Relaxed surfaces of OBa4Zn2 (P4/nmm)

Miller indices refer to the conventional cell with roughly a = 4.0 Å, c = 28.1 Å. A slab's termination, or an adsorbate's site, needn't be the most stable one. Unless it was free, the lattice is the bulk crystal's, which may come from another functional.

A (001) slab (8 Ba, 2 O and 4 Zn atoms), relaxed in RPBE with the first 8 atoms held:
14
Lattice="4.0609 0 0 0 4.0609 0 0 0 40.8907" pbc="T T F"
Ba 3.046 3.046 13.433
Zn 1.015 1.015 15.271
Ba 3.046 3.046 17.41
Zn 1.015 1.015 19.539
Ba 3.046 3.046 21.439
Ba 1.015 1.015 24.984
Zn 3.046 3.046 26.884
Ba 1.015 1.015 29.013
Ba 3.046 3.046 7.509
O 1.015 1.015 7.688
O 3.046 3.046 10.054
Ba 1.015 1.015 10.179
Zn 3.046 3.046 31.216
Ba 1.015 1.015 33.129

A (001) slab with N added as an adsorbate (16 Ba, 1 N, 4 O and 8 Zn atoms), relaxed in RPBE with the first 24 atoms held:
29
Lattice="4.0609 4.0609 0 -4.0609 4.0609 0 0 0 40.8907" pbc="T T F"
Ba -1.015 3.046 6.259
Ba 3.046 3.046 6.259
O 1.015 1.015 6.438
O 1.015 5.076 6.438
O -1.015 3.046 8.804
O 3.046 3.046 8.804
Ba 1.015 1.015 8.929
Ba 1.015 5.076 8.929
Ba -1.015 3.046 12.183
Ba 3.046 3.046 12.183
Zn 1.015 1.015 14.021
Zn 1.015 5.076 14.021
Ba -1.015 3.046 16.16
Ba 3.046 3.046 16.16
Zn 1.015 1.015 18.289
Zn 1.015 5.076 18.289
Ba -1.015 3.046 20.189
Ba 3.046 3.046 20.189
Ba 1.015 1.015 23.734
Ba 1.015 5.076 23.734
Zn -1.015 3.046 25.634
Zn 3.046 3.046 25.634
Ba 1.015 1.015 27.763
Ba 1.015 5.076 27.763
Zn 3.046 3.046 29.967
Zn -1.015 3.046 30.063
N -1.015 3.046 31.987
Ba 1.015 1.015 32.167
Ba 1.015 5.076 32.167

A (001) slab with N added as an adsorbate (16 Ba, 1 N, 4 O and 8 Zn atoms), relaxed in RPBE with the first 24 atoms held:
29
Lattice="4.0609 4.0609 0 -4.0609 4.0609 0 0 0 40.8907" pbc="T T F"
Ba -1.015 3.046 6.259
Ba 3.046 3.046 6.259
O 1.015 1.015 6.438
O 1.015 5.076 6.438
O -1.015 3.046 8.804
O 3.046 3.046 8.804
Ba 1.015 1.015 8.929
Ba 1.015 5.076 8.929
Ba -1.015 3.046 12.183
Ba 3.046 3.046 12.183
Zn 1.015 1.015 14.021
Zn 1.015 5.076 14.021
Ba -1.015 3.046 16.16
Ba 3.046 3.046 16.16
Zn 1.015 1.015 18.289
Zn 1.015 5.076 18.289
Ba -1.015 3.046 20.189
Ba 3.046 3.046 20.189
Ba 1.015 1.015 23.734
Ba 1.015 5.076 23.734
Zn -1.015 3.046 25.634
Zn 3.046 3.046 25.634
Ba 1.015 1.015 27.763
Ba 1.015 5.076 27.763
Zn -0.965 3.096 29.958
Zn 3.015 3.015 30.067
N 3.202 3.202 31.976
Ba 1.023 5.084 32.143
Ba 0.966 0.966 32.212

A (001) slab with N added as an adsorbate (16 Ba, 1 N, 4 O and 8 Zn atoms), relaxed in RPBE with the first 24 atoms held:
29
Lattice="4.0609 4.0609 0 -4.0609 4.0609 0 0 0 40.8907" pbc="T T F"
Ba -1.015 3.046 6.259
Ba 3.046 3.046 6.259
O 1.015 1.015 6.438
O 1.015 5.076 6.438
O -1.015 3.046 8.804
O 3.046 3.046 8.804
Ba 1.015 1.015 8.929
Ba 1.015 5.076 8.929
Ba -1.015 3.046 12.183
Ba 3.046 3.046 12.183
Zn 1.015 1.015 14.021
Zn 1.015 5.076 14.021
Ba -1.015 3.046 16.16
Ba 3.046 3.046 16.16
Zn 1.015 1.015 18.289
Zn 1.015 5.076 18.289
Ba -1.015 3.046 20.189
Ba 3.046 3.046 20.189
Ba 1.015 1.015 23.734
Ba 1.015 5.076 23.734
Zn -1.015 3.046 25.634
Zn 3.046 3.046 25.634
Ba 1.015 1.015 27.763
Ba 1.015 5.076 27.763
Zn -1.015 7.029 29.953
Zn -1.015 3.108 30.061
N -1.015 2.777 31.961
Ba 0.967 1.083 32.174
Ba 1.063 5.144 32.174
